Relaxed structures: In0.5625Ga0.4375As/In0.1875Al0.5Ga0.3125P0.1875Sb0.8125 on InAs(001)

Each layer is strained to the substrate's lattice, and an alloy is one quasirandom cell.

Bulk In0.1875Al0.5Ga0.3125P0.1875Sb0.8125, strained in its (001) plane (8 Al, 5 Ga, 3 In, 3 P and 13 Sb atoms), relaxed in r2SCAN+rVV10:
32
Lattice="8.6069 0 0 0 8.6069 0 0 0 12.1542" pbc="T T T"
Al 8.589 4.456 0.588
Al 8.572 8.441 0.566
Ga 4.351 8.585 0.734
Al 4.325 4.312 0.772
Sb 2.113 0.016 2.191
Sb 2.096 4.27 2.15
Sb 6.519 4.352 2.234
Sb 6.514 8.537 2.273
Al 6.487 2.166 3.718
Al 2.126 2.193 3.755
In 2.015 6.395 3.916
Al 6.609 6.41 3.897
Sb 4.331 2.283 5.295
Sb 8.586 2.262 5.301
Sb 4.409 6.347 5.36
P 8.485 6.313 5.37
In 8.573 8.477 6.734
In 4.312 0.007 6.902
Al 8.443 4.432 6.878
Ga 4.464 4.336 7.028
Sb 2.119 4.345 8.363
P 6.511 4.365 8.381
Sb 2.083 8.561 8.514
Sb 6.507 8.594 8.543
Al 6.493 2.36 9.752
Ga 2.123 2.186 9.892
Ga 6.573 6.315 9.905
Ga 2.007 6.412 10.021
Sb 4.343 2.177 11.35
P 8.574 6.414 11.347
Sb 8.569 2.181 11.369
Sb 4.316 6.423 11.367

A superlattice of the two layers (14 Al, 24 As, 17 Ga, 17 In, 4 P and 20 Sb atoms), relaxed in r2SCAN:
96
Lattice="8.6069 0 0 0 8.6069 0 0 0 35.313" pbc="T T T"
In 8.568 4.417 0.632
Ga 4.322 4.303 0.749
In 8.553 8.485 0.747
In 4.324 0.028 0.84
As 2.211 4.398 2.068
As 6.38 4.293 2.162
As 2.115 8.493 2.264
As 6.466 0.001 2.369
In 2.123 2.205 3.576
Ga 6.462 2.214 3.593
Ga 2.172 6.379 3.554
Ga 6.428 6.384 3.566
As 8.602 6.336 4.86
As 4.3 6.351 4.891
As 4.4 2.244 4.967
As 8.49 2.252 5.005
Ga 4.334 4.327 6.321
Ga 8.565 4.341 6.331
In 4.336 8.574 6.346
In 8.562 8.552 6.361
As 2.151 4.299 7.59
As 6.447 4.4 7.707
As 2.16 0.002 7.806
As 6.433 8.493 7.922
In 2.172 2.222 9.224
In 6.439 2.209 9.233
In 2.171 6.383 9.208
Ga 6.432 6.377 9.217
As 8.498 6.406 10.581
As 0.005 2.169 10.71
As 4.411 6.319 10.665
As 4.305 2.273 10.789
In 8.565 8.55 12.114
In 4.342 8.56 12.103
Ga 4.35 4.34 12.177
In 8.571 4.332 12.194
As 2.262 4.411 13.546
As 2.157 8.482 13.566
As 6.354 4.299 13.669
As 6.446 8.591 13.68
In 2.198 2.14 14.945
Ga 6.42 2.129 14.984
Ga 2.183 6.449 14.961
Ga 6.433 6.455 14.991
As 8.513 2.137 16.319
As 0.011 6.447 16.29
As 4.303 6.471 16.337
As 4.409 2.111 16.436
Al 4.349 4.327 17.642
Al 8.575 4.288 17.583
Al 8.595 8.601 17.631
Ga 4.333 8.552 17.761
Sb 2.137 4.224 19.074
Sb 2.126 0.049 19.234
Sb 6.487 4.344 19.195
Sb 6.504 8.55 19.281
Al 6.448 2.18 20.71
Al 2.172 2.22 20.77
In 2.003 6.357 20.848
Al 6.618 6.402 20.861
Sb 4.34 2.289 22.33
Sb 8.584 2.278 22.252
Sb 4.401 6.341 22.31
P 8.492 6.31 22.331
In 8.578 8.486 23.689
Al 8.448 4.437 23.84
In 4.309 8.591 23.887
Ga 4.472 4.361 24.015
Sb 2.116 4.357 25.331
P 6.524 4.379 25.345
Sb 2.076 8.566 25.496
Sb 6.518 8.595 25.515
Al 6.499 2.377 26.711
Ga 2.123 2.203 26.863
Ga 6.59 6.31 26.878
Ga 2.001 6.41 26.999
Sb 4.351 2.216 28.308
Sb 8.567 2.207 28.341
Sb 4.326 6.409 28.327
P 8.572 6.41 28.331
Al 8.559 8.454 29.667
Al 8.594 4.465 29.751
Ga 4.369 8.6 29.788
Al 4.326 4.326 29.933
Sb 2.135 0.027 31.212
Sb 2.098 4.3 31.333
Sb 6.522 4.368 31.41
Sb 6.494 8.559 31.363
Al 2.138 2.135 32.827
Al 6.475 2.152 32.861
In 2.042 6.502 33.028
Al 6.598 6.471 33.03
Sb 0.012 2.108 34.383
Sb 4.296 2.221 34.408
P 8.504 6.492 34.446
Sb 4.408 6.408 34.521
